Relaxed crystal structures

TiVO4 (Pmma), relaxed in r2SCAN+rVV10:
{"group": "Pmma", "cell": {"a": 3.809, "b": 3.65, "c": 9.577}, "sites": [["V", "2e", 0.25, 0, 0.1171], ["Ti", "2f", 0.25, 0.5, 0.3784], ["O", "2e", 0.25, 0, 0.3294], ["O", "2e", 0.25, 0, 0.9225], ["O", "2f", 0.25, 0.5, 0.1597], ["O", "2f", 0.25, 0.5, 0.5813]]}

TiVO4 (P21/m), relaxed in r2SCAN+rVV10:
{"group": "P2_1/m", "cell": {"a": 3.701, "b": 3.796, "c": 9.48, "beta": 88.95}, "sites": [["V", "2e", 0.0558, 0.25, 0.1161], ["Ti", "2e", 0.503, 0.25, 0.3768], ["O", "2e", 0.0075, 0.25, 0.3289], ["O", "2e", 0.9916, 0.25, 0.9208], ["O", "2e", 0.5136, 0.25, 0.1588], ["O", "2e", 0.4955, 0.25, 0.5823]]}

Ti2VO6 (C2/m), relaxed in r2SCAN+rVV10:
{"group": "I2/m", "cell": {"a": 3.72, "b": 3.805, "c": 28.422, "beta": 89.25}, "sites": [["Ti", "4i", 0.2399, 0, 0.0433], ["Ti", "4i", 0.2491, 0, 0.7091], ["V", "4i", 0.8008, 0, 0.623], ["O", "4i", 0.2527, 0, 0.9721], ["O", "4i", 0.2552, 0, 0.1115], ["O", "4i", 0.748, 0, 0.5568], ["O", "4i", 0.7547, 0, 0.6934], ["O", "4i", 0.2572, 0, 0.6366], ["O", "4i", 0.2465, 0, 0.7775]]}

TiVO4 (C2/m), relaxed in r2SCAN+U+rVV10:
{"group": "C2/m", "cell": {"a": 12.174, "b": 3.732, "c": 6.437, "beta": 106.92}, "sites": [["Ti", "4i", 0.1006, 0, 0.1976], ["V", "4i", 0.1979, 0, 0.7812], ["O", "4i", 0.0577, 0, 0.8724], ["O", "4i", 0.133, 0, 0.5144], ["O", "4i", 0.2617, 0, 0.1452], ["O", "4i", 0.3593, 0, 0.7852]]}
